Relaxed surfaces of YSeF (Pmmn)

Miller indices refer to the conventional cell with roughly a = 5.5 Å, b = 3.8 Å, c = 6.5 Å. A slab's termination, or an adsorbate's site, needn't be the most stable one. Unless it was free, the lattice is the bulk crystal's, which may come from another functional.

A (001) slab (4 F, 4 Se and 4 Y atoms), relaxed in r2SCAN+rVV10:
12
Lattice="3.782 0 0 0 5.5714 0 0 0 26.4287" pbc="T T F"
F 0.946 1.393 7.558
Y 2.837 1.393 8.657
Se 2.837 4.179 8.882
Se 0.946 1.393 10.848
Y 0.946 4.179 11.077
F 2.837 4.179 12.167
F 0.946 1.393 14.262
Y 2.837 1.393 15.351
Se 2.837 4.179 15.58
Se 0.946 1.393 17.547
Y 0.946 4.179 17.772
F 2.837 4.179 18.871

A (001) slab (6 F, 6 Se and 6 Y atoms), relaxed in r2SCAN+rVV10 with the first 8 atoms held:
18
Lattice="3.782 0 0 0 5.5714 0 0 0 32.9802" pbc="T T F"
F 2.837 4.179 12.227
F 0.946 1.393 14.201
Y 2.837 1.393 15.282
Se 2.837 4.179 15.524
Se 0.946 1.393 17.457
Y 0.946 4.179 17.698
F 2.837 4.179 18.779
F 0.946 1.393 20.753
F 0.946 1.393 7.596
Y 2.837 1.393 8.698
Se 2.837 4.179 8.936
Se 0.946 1.393 10.887
Y 0.946 4.179 11.132
Y 2.837 1.393 21.849
Se 2.837 4.179 22.093
Se 0.946 1.393 24.044
Y 0.946 4.179 24.282
F 2.837 4.179 25.384
